Relaxed point defects in CsCd4P3 (P4/mmm)

Each is one defect in a periodic cell, named by the atoms that it adds and removes. Nearby atoms may have rearranged, and its site needn't be the most stable one. Unless it was free, the lattice is the bulk crystal's, which may come from another functional.

One P vacancy (Cd24Cs6P17, charge +3), relaxed in r2SCAN+rVV10:
47
Lattice="-4.4108 8.8216 0 0 -4.4108 -10.5535 -8.8216 -8.8216 0" pbc="T T T"
P -6.597 -6.738 -8.463
P -11.069 -6.445 -8.47
P -6.637 2.224 -8.51
P -6.702 -2.225 -8.42
P -2.184 -2.137 -8.421
Cd -8.83 -6.624 -7.152
Cd -4.358 -6.619 -7.079
Cd -6.554 -4.501 -7.083
Cd -2.275 -4.421 -7.096
Cd -6.585 0.045 -7.075
Cd -2.294 0.13 -7.099
Cd -4.488 2.246 -7.095
Cd -4.44 -2.198 -7.022
Cd -6.591 -8.566 -6.661
Cd -11.034 -4.658 -6.643
Cd -8.508 -2.236 -6.628
Cd -0.363 -2.161 -6.629
P -4.414 0.032 -5.367
P -8.793 -8.794 -5.311
P -8.814 -4.439 -5.299
P -4.414 -4.45 -5.345
P -8.828 -0.044 -5.285
P -4.405 4.456 -5.307
Cd -4.391 -2.215 -3.66
Cd -6.565 -4.423 -3.576
Cd -6.562 -0.029 -3.595
Cd -2.22 -0.033 -3.635
Cd -8.819 2.205 -3.554
Cd -4.396 2.166 -3.582
Cd -6.638 4.393 -3.603
Cd -8.794 -6.631 -3.47
Cd -11.018 -4.42 -3.486
Cd -11.019 -0.03 -3.451
Cd -8.801 -2.229 -3.438
Cd -4.375 6.589 -3.438
P -6.547 -2.226 -2.205
P -2.215 -2.223 -2.231
P -6.596 2.18 -2.238
P -2.203 2.15 -2.21
P -6.59 -6.615 -2.136
P -10.999 -2.235 -2.096
Cs -4.411 0.007 -0.058
Cs -8.734 4.459 -0.076
Cs -8.852 -4.394 -0.025
Cs -8.718 -0.012 -0.039
Cs -0.102 -0.047 -0.047
Cs -4.44 4.35 -0.036

One P vacancy (Cd24Cs6P17, charge -3), relaxed in r2SCAN+rVV10:
47
Lattice="-4.4108 8.8216 0 0 -4.4108 -10.5535 -8.8216 -8.8216 0" pbc="T T T"
Cs -4.408 -4.381 -10.477
Cs -4.415 -0.029 -10.472
P -11.021 -6.84 -8.317
P -6.646 -6.387 -8.329
P -2.147 -2.259 -8.31
P -6.737 -2.109 -8.331
P -6.635 2.218 -8.246
Cd -9.407 -2.183 -7.831
Cd -8.303 -11.044 -7.693
Cd -6.63 -8.82 -7.271
Cd -11.001 -4.411 -7.321
Cd -4.439 -2.191 -7.133
Cd -8.825 -6.614 -6.915
Cd -4.484 -6.509 -6.914
Cd -2.064 -4.36 -6.873
Cd -6.818 -4.202 -6.886
Cd -6.806 -0.033 -6.869
Cd -4.368 2.112 -6.921
Cd -2.015 -0.19 -6.834
P -8.854 -4.473 -5.171
P -4.416 -4.389 -5.221
P -4.396 -0.04 -5.231
P -8.885 0.116 -5.166
P -4.359 4.296 -5.198
P -8.746 -8.748 -5.148
Cd -8.829 -2.194 -3.704
Cd -4.36 6.586 -3.7
Cd -6.623 0.028 -3.576
Cd -2.166 0.029 -3.556
Cd -6.576 4.346 -3.575
Cd -8.796 -6.616 -3.45
Cd -11.027 -4.474 -3.544
Cd -6.629 -4.478 -3.543
Cd -4.378 -2.21 -3.549
Cd -11.018 0.046 -3.464
Cd -4.403 2.182 -3.495
Cd -8.814 2.202 -3.448
P -11.003 -2.236 -2.179
P -6.61 -2.223 -2.203
P -2.134 -2.234 -2.194
P -6.59 2.18 -2.033
P -2.206 2.178 -2.031
P -6.589 -6.608 -1.929
Cs -8.879 -4.323 -0.052
Cs -4.336 -4.228 -0.056
Cs -8.73 -0.158 -0.071
Cs -4.485 8.651 -0.02

One P vacancy (Cd24Cs6P17, charge -1), relaxed in r2SCAN+rVV10:
47
Lattice="-4.4108 8.8216 0 0 -4.4108 -10.5535 -8.8216 -8.8216 0" pbc="T T T"
Cs -8.84 -4.398 -10.524
Cs -4.414 -4.409 -10.545
Cs -4.402 4.399 -10.517
P -6.641 -6.577 -8.386
P -11.055 -2.219 -8.351
P -6.635 -2.204 -8.389
P -6.615 2.265 -8.352
P -11.111 -6.53 -8.291
P -2.141 -2.28 -8.307
Cd -6.622 -8.789 -7.011
Cd -4.407 -6.559 -7.006
Cd -8.864 -6.521 -7.024
Cd -4.394 -2.284 -7.04
Cd -8.857 -2.241 -6.994
Cd -6.627 -0.001 -7.01
Cd -2.208 0.001 -7.026
Cd -8.789 -11.025 -6.863
Cd -6.626 -4.394 -6.88
Cd -4.458 2.207 -6.858
Cd -11.272 -4.361 -6.664
Cd -1.969 -4.443 -6.678
P -8.821 -8.798 -5.277
P -8.807 -4.422 -5.271
P -4.422 -4.403 -5.289
P -8.819 -0.001 -5.28
P -4.408 -0.025 -5.285
Cd -11.258 -4.381 -3.882
Cd -6.365 4.359 -3.898
Cd -6.602 -4.43 -3.681
Cd -4.438 2.201 -3.699
Cd -4.359 6.61 -3.709
Cd -8.822 -2.265 -3.554
Cd -11.014 0 -3.55
Cd -8.781 2.238 -3.567
Cd -8.834 -6.54 -3.52
Cd -4.363 -2.303 -3.536
Cd -6.605 -0.034 -3.55
Cd -2.198 -0.003 -3.535
P -2.114 -2.294 -2.271
P -2.265 2.279 -2.254
P -6.594 -6.62 -2.173
P -11.025 -2.265 -2.209
P -6.586 -2.246 -2.176
P -6.582 2.218 -2.21
Cs -8.812 -4.415 -0.015
Cs -8.797 4.398 -0.037
Cs -4.416 4.42 -0.045

One Cs vacancy (Cd24Cs5P18, charge -1), relaxed in r2SCAN+rVV10:
47
Lattice="-4.4108 8.8216 0 0 -4.4108 -10.5535 -8.8216 -8.8216 0" pbc="T T T"
Cs -8.994 -4.46 -10.549
P -11.022 -6.637 -8.361
P -6.644 -6.632 -8.4
P -11.024 -2.152 -8.374
P -6.649 -2.158 -8.416
P -2.246 -2.128 -8.396
P -6.666 2.193 -8.386
Cd -11.047 -4.395 -7.057
Cd -6.624 -4.395 -7.07
Cd -2.209 -4.379 -7.087
Cd -4.437 2.238 -7.053
Cd -8.842 -11.02 -7.045
Cd -8.823 -6.623 -6.97
Cd -4.441 -6.613 -6.995
Cd -8.826 -2.197 -6.982
Cd -4.443 -2.171 -7.029
Cd -6.616 -8.81 -6.915
Cd -6.638 0.013 -6.924
Cd -2.215 0.017 -6.891
P -8.8 -4.411 -5.307
P -4.412 -4.402 -5.33
P -4.431 0.001 -5.257
P -4.425 4.427 -5.334
P -8.807 -8.838 -5.232
P -8.821 -0.008 -5.234
Cd -11.015 -4.426 -3.675
Cd -6.616 4.4 -3.65
Cd -6.595 -4.424 -3.637
Cd -4.406 -2.213 -3.585
Cd -8.792 2.206 -3.569
Cd -4.407 2.214 -3.596
Cd -8.795 -6.649 -3.512
Cd -8.788 -2.237 -3.537
Cd -11.024 -0.031 -3.48
Cd -6.608 -0.015 -3.496
Cd -2.183 -0.015 -3.506
Cd -4.391 6.609 -3.52
P -6.567 -6.605 -2.177
P -10.986 -2.282 -2.172
P -2.209 -2.259 -2.191
P -6.587 2.221 -2.167
P -2.208 2.227 -2.203
P -6.583 -2.252 -2.149
Cs -8.825 -4.61 -0.008
Cs -4.41 -4.411 -0.005
Cs -4.236 0.047 -0.015
Cs -4.407 4.612 -0.004

One interstitial Cs atom (Cd24Cs7P18, charge +1), loosely relaxed in r2SCAN+rVV10:
49
Lattice="-4.4108 8.8216 0 0 -4.4108 -10.5535 -8.8216 -8.8216 0" pbc="T T T"
Cs -4.435 -8.805 -10.548
P -6.609 -2.167 -8.364
P -2.245 -2.15 -8.378
P -6.686 2.2 -8.352
P -11.07 -6.614 -8.299
P -6.596 -6.63 -8.29
P -11.062 -2.068 -8.258
Cd -8.882 -10.992 -6.979
Cd -8.837 -6.571 -6.989
Cd -6.597 -4.387 -6.95
Cd -2.236 -4.38 -6.975
Cd -8.814 -2.193 -6.991
Cd -4.418 -2.178 -6.99
Cd -6.625 0.007 -6.962
Cd -4.472 2.244 -6.989
Cd -4.411 -6.623 -6.918
Cd -11.066 -4.353 -6.91
Cd -2.23 0.021 -6.941
Cd -6.622 -8.768 -6.837
P -8.865 -8.812 -5.262
P -8.844 -4.374 -5.297
P -4.372 -4.398 -5.299
P -4.425 0.014 -5.288
P -4.452 4.44 -5.283
P -8.778 -0.009 -5.241
Cd -6.606 -4.377 -3.717
Cd -8.856 -6.606 -3.604
Cd -11.037 -4.407 -3.629
Cd -4.389 -2.212 -3.629
Cd -11.029 -0.001 -3.646
Cd -6.566 -0.006 -3.592
Cd -2.237 0.005 -3.601
Cd -8.762 2.193 -3.555
Cd -4.398 2.231 -3.613
Cd -6.614 4.408 -3.582
Cd -4.439 6.64 -3.558
Cd -8.795 -2.194 -3.533
P -6.615 -6.526 -2.335
P -6.55 -2.256 -2.231
P -11.033 -2.247 -2.236
P -2.243 -2.229 -2.2
P -6.553 2.219 -2.189
P -2.218 2.228 -2.214
Cs -8.819 -4.411 -0.005
Cs -7.721 -0.093 0.001
Cs -0.925 -0.061 -0.006
Cs -10.941 0.132 -0.002
Cs -4.342 0.104 -0.011
Cs -4.403 4.449 -0.005

One interstitial Cd atom (Cd25Cs6P18, charge +2), loosely relaxed in r2SCAN+rVV10:
49
Lattice="-4.4108 8.8216 0 0 -4.4108 -10.5535 -8.8216 -8.8216 0" pbc="T T T"
Cs -9.114 -8.674 -10.537
Cd -11.026 -2.243 -10.548
Cs -4.665 4.121 -10.547
P -11.079 -6.601 -8.39
P -6.618 -6.635 -8.407
P -6.642 -2.209 -8.397
P -2.25 -2.21 -8.395
P -6.638 2.197 -8.345
P -11.076 -2.196 -8.153
Cd -8.841 -6.621 -7.047
Cd -4.423 -6.628 -7.004
Cd -6.604 -4.437 -7.002
Cd -2.236 -4.419 -6.971
Cd -4.441 -2.215 -7.007
Cd -6.617 -0.015 -6.968
Cd -2.252 0.011 -7.002
Cd -4.444 2.186 -6.972
Cd -8.97 -11.04 -6.918
Cd -6.612 -8.719 -6.907
Cd -11.046 -4.509 -6.903
Cd -8.747 -2.237 -6.936
P -8.816 -8.831 -5.295
P -4.416 -4.472 -5.275
P -8.822 -4.445 -5.276
P -8.827 -0.054 -5.265
P -4.408 -0.031 -5.283
P -4.404 4.406 -5.279
Cd -6.602 -4.375 -3.654
Cd -11.035 -0.165 -3.652
Cd -8.897 -6.652 -3.619
Cd -4.376 -2.253 -3.592
Cd -6.561 -0.07 -3.573
Cd -2.21 -0.046 -3.597
Cd -8.671 2.153 -3.637
Cd -4.376 2.158 -3.554
Cd -6.583 4.353 -3.578
Cd -4.396 6.565 -3.555
Cd -11.034 -4.443 -3.546
Cd -8.804 -2.25 -3.509
P -6.565 -6.69 -2.404
P -6.565 -2.277 -2.173
P -2.182 -2.258 -2.218
P -6.565 2.142 -2.161
P -2.179 2.147 -2.157
P -11.024 -2.247 -2.142
Cs -8.509 -0.198 -0.021
Cs -4.384 0.03 0.001
Cs -4.435 4.324 -0.003
Cs -8.577 4.642 -0.005

P in place of one Cd atom (Cd23Cs6P19, charge +3), loosely relaxed in r2SCAN+rVV10:
48
Lattice="-4.4108 8.8216 0 0 -4.4108 -10.5535 -8.8216 -8.8216 0" pbc="T T T"
P -11.04 -6.595 -8.467
P -6.602 -6.609 -8.462
P -6.662 2.242 -8.466
P -6.633 -2.192 -8.402
P -11.511 -2.204 -8.017
P -1.735 -2.18 -8.015
Cd -4.455 2.247 -7.161
Cd -8.799 -6.643 -7.146
Cd -6.65 0.037 -7.052
Cd -6.536 -8.705 -6.961
Cd -4.421 -6.605 -7.041
Cd -2.292 -4.503 -6.95
Cd -6.603 -4.421 -7.039
Cd -10.964 -4.532 -6.93
Cd -8.815 -2.233 -6.872
Cd -4.439 -2.176 -6.879
Cd -2.271 0.146 -6.946
P -8.826 -11.016 -6.666
P -8.81 -9.157 -5.422
P -4.414 4.765 -5.428
P -8.786 -4.517 -5.314
P -4.436 -4.398 -5.298
P -8.813 -0.022 -5.302
P -4.442 0.095 -5.337
Cd -2.156 -0.064 -3.669
Cd -6.588 4.468 -3.654
Cd -11.043 -4.37 -3.649
Cd -6.579 -4.423 -3.554
Cd -8.781 -2.241 -3.571
Cd -4.417 -2.19 -3.588
Cd -11.031 -0.08 -3.622
Cd -6.63 -0.017 -3.591
Cd -8.814 2.194 -3.603
Cd -8.786 -6.53 -3.483
Cd -4.409 2.101 -3.524
Cd -4.384 6.606 -3.206
P -2.196 2.186 -2.296
P -6.596 2.253 -2.266
P -6.597 -6.695 -2.216
P -6.59 -2.217 -2.194
P -2.258 -2.2 -2.155
P -10.927 -2.249 -2.127
Cs -8.836 -8.781 -0.011
Cs -8.786 -4.404 -0.02
Cs -8.787 0.02 -0.044
Cs -4.443 -0.029 -0.036
Cs -4.414 4.343 -0.012
Cs -8.797 4.401 -0.047

P in place of one Cd atom (Cd23Cs6P19, charge +1), loosely relaxed in r2SCAN+rVV10:
48
Lattice="-4.4108 8.8216 0 0 -4.4108 -10.5535 -8.8216 -8.8216 0" pbc="T T T"
P -11.053 -6.58 -8.423
P -6.634 -6.589 -8.435
P -6.642 -2.193 -8.401
P -6.628 2.226 -8.434
P -11.521 -2.158 -8.157
P -1.757 -2.172 -8.184
Cd -8.831 -6.567 -7.021
Cd -4.416 -6.595 -7.049
Cd -6.622 -4.403 -7.009
Cd -6.625 0.015 -7.024
Cd -2.221 0.108 -6.953
Cd -4.438 2.181 -7.007
Cd -6.607 -8.707 -6.938
Cd -2.183 -4.469 -6.935
Cd -11.062 -4.45 -6.932
Cd -8.887 -2.173 -6.928
Cd -4.371 -2.238 -6.947
P -8.856 -10.956 -6.736
P -8.825 -8.753 -5.325
P -4.411 -4.441 -5.306
P -8.819 -4.349 -5.306
P -4.408 -0.09 -5.321
P -8.812 0.028 -5.303
P -4.404 4.336 -5.291
Cd -8.818 -6.587 -3.587
Cd -11.007 -4.43 -3.575
Cd -6.61 -4.422 -3.594
Cd -4.387 -2.253 -3.584
Cd -8.793 -2.189 -3.58
Cd -11.032 -0.011 -3.596
Cd -6.583 -0.029 -3.606
Cd -2.185 -0.037 -3.598
Cd -4.377 2.16 -3.639
Cd -6.595 4.374 -3.591
Cd -8.802 2.186 -3.54
Cd -4.388 6.582 -3.506
P -6.615 -6.631 -2.187
P -10.993 -2.22 -2.194
P -6.584 -2.227 -2.192
P -2.184 -2.242 -2.189
P -6.571 2.163 -2.205
P -2.195 2.167 -2.192
Cs -8.817 -4.374 -0.039
Cs -8.806 -0.017 -0.029
Cs -4.419 -0.018 -0.039
Cs -8.802 4.413 -0.036
Cs -4.388 4.388 -0.015
Cs -4.404 8.791 -0.033

Cs in place of one Cd atom (Cd23Cs7P18, charge -1), relaxed in r2SCAN+rVV10:
48
Lattice="-4.4108 8.8216 0 0 -4.4108 -10.5535 -8.8216 -8.8216 0" pbc="T T T"
Cs -8.733 -8.797 -10.522
Cs -4.443 -8.829 -10.531
Cs -13.119 -4.301 -10.48
Cs -8.779 -4.347 -10.521
P -2.642 -2.178 -8.868
P -11.072 -6.444 -8.472
P -6.616 2.108 -8.481
P -6.692 -6.588 -8.413
P -6.75 -2.167 -8.373
P -11.146 -2.182 -8.284
Cd -2.626 -4.406 -7.645
Cd -2.62 0.064 -7.617
Cd -4.491 -6.721 -7.066
Cd -4.542 -2.213 -7.067
Cd -6.79 -8.828 -6.966
Cd -8.957 -6.578 -6.979
Cd -6.674 -4.414 -6.998
Cd -8.927 -2.161 -7.024
Cd -4.507 2.356 -6.98
Cd -6.607 0 -6.886
Cd -11.126 -4.312 -6.846
Cs -0.716 -2.205 -6.204
P -4.257 -4.489 -5.406
P -4.232 -0.054 -5.37
P -8.757 -4.333 -5.261
P -8.788 0.073 -5.281
P -8.622 -8.309 -5.063
P -4.176 3.948 -4.975
Cd -4.299 -2.248 -3.817
Cd -6.462 -4.452 -3.677
Cd -8.691 -2.18 -3.711
Cd -6.502 -0.002 -3.693
Cd -6.48 4.285 -3.69
Cd -1.947 0.033 -3.601
Cd -8.707 2.182 -3.581
Cd -10.961 0.059 -3.498
Cd -10.883 -4.511 -3.431
Cd -4.193 1.967 -3.362
Cd -8.64 -6.436 -3.323
Cd -4.234 6.517 -2.954
P -2.197 -2.259 -2.271
P -6.467 -2.236 -2.321
P -6.526 2.118 -2.167
P -10.754 -2.195 -2.103
P -6.379 -6.541 -2.049
P -2.016 2.116 -1.95
Cs -4.554 -0.138 -0.163
Cs -4.676 4.319 -0.099

Cd in place of one Cs atom (Cd25Cs5P18, charge +1), relaxed in r2SCAN+rVV10:
48
Lattice="-4.4108 8.8216 0 0 -4.4108 -10.5535 -8.8216 -8.8216 0" pbc="T T T"
Cs -9.086 -4.457 -10.545
Cs -4.749 -4.246 -10.537
Cs -8.939 -0.137 -10.544
P -11.024 -6.605 -8.383
P -6.639 -6.56 -8.395
P -11.007 -2.145 -8.376
P -6.65 -2.13 -8.389
P -2.211 -2.149 -8.42
P -6.627 2.283 -8.171
Cd -8.804 -10.998 -7.077
Cd -6.612 -8.778 -6.969
Cd -8.826 -6.586 -6.996
Cd -11.017 -4.371 -7.037
Cd -6.656 -4.342 -7.003
Cd -8.843 -2.168 -6.961
Cd -4.411 -2.157 -7.041
Cd -2.168 0.014 -6.962
Cd -4.529 -6.549 -6.914
Cd -2.164 -4.249 -6.949
Cd -6.616 -0.039 -6.893
Cd -4.316 2.238 -6.937
P -8.773 -8.812 -5.271
P -8.792 -4.382 -5.288
P -4.365 -4.331 -5.283
P -4.407 0.025 -5.261
P -8.785 0.079 -5.272
P -4.392 4.444 -5.289
Cd -6.581 4.318 -3.663
Cd -10.959 -4.444 -3.601
Cd -6.595 -4.409 -3.602
Cd -8.765 -2.219 -3.551
Cd -4.456 -2.168 -3.574
Cd -2.147 0.088 -3.645
Cd -4.228 6.637 -3.649
Cd -8.761 -6.636 -3.523
Cd -10.983 0.002 -3.498
Cd -6.623 0.018 -3.521
Cd -8.796 2.227 -3.535
Cd -4.376 2.208 -3.532
P -2.101 -2.201 -2.383
P -6.566 -6.595 -2.174
P -10.945 -2.248 -2.167
P -2.162 2.19 -2.171
P -6.581 -2.216 -2.138
P -6.589 2.236 -2.149
Cs -8.758 -4.559 -0.008
Cd -1.876 -1.827 -0.001
Cs -4.099 4.282 -0.028
